Relaxed crystal structures

YbPdCu4 (F-43m), relaxed in r2SCAN:
{"group": "F-43m", "cell": {"a": 6.989}, "sites": [["Yb", "4a", 0, 0, 0], ["Pd", "4c", 0.25, 0.25, 0.25], ["Cu", "16e", 0.6242, 0.6242, 0.6242]]}

YbOsB4 (Cmmm), relaxed in r2SCAN:
{"group": "Cmmm", "cell": {"a": 7.31, "b": 9.33, "c": 3.51}, "sites": [["Yb", "4i", 0, 0.2999, 0], ["Os", "4g", 0.1811, 0, 0], ["B", "4h", 0.3762, 0, 0.5], ["B", "8q", 0.2219, 0.1587, 0.5], ["B", "4j", 0, 0.0923, 0.5]]}

YbScIr4 (F-43m), relaxed in r2SCAN:
{"group": "F-43m", "cell": {"a": 7.427}, "sites": [["Yb", "4a", 0, 0, 0], ["Sc", "4c", 0.25, 0.25, 0.25], ["Ir", "16e", 0.6249, 0.6249, 0.6249]]}

YbZrOs4 (P-3m1), relaxed in r2SCAN:
{"group": "P-3m1", "cell": {"a": 5.231, "c": 8.644}, "sites": [["Yb", "2d", "1/3", "2/3", 0.062], ["Zr", "2d", "1/3", "2/3", 0.4288], ["Os", "1a", 0, 0, 0], ["Os", "1b", 0, 0, 0.5], ["Os", "6i", 0.8275, 0.1725, 0.2548]]}

YbHfRe4 (P-3m1), relaxed in r2SCAN:
{"group": "P-3m1", "cell": {"a": 5.3, "c": 8.656}, "sites": [["Yb", "2d", "1/3", "2/3", 0.0611], ["Hf", "2d", "1/3", "2/3", 0.4373], ["Re", "1a", 0, 0, 0], ["Re", "1b", 0, 0, 0.5], ["Re", "6i", 0.8288, 0.1712, 0.255]]}

YbIr4B (P6/mmm), relaxed in r2SCAN:
{"group": "P6/mmm", "cell": {"a": 5.386, "c": 7.311}, "sites": [["Yb", "1a", 0, 0, 0], ["Yb", "1b", 0, 0, 0.5], ["Ir", "2c", "1/3", "2/3", 0], ["Ir", "6i", 0.5, 0, 0.2937], ["B", "2d", "1/3", "2/3", 0.5]]}
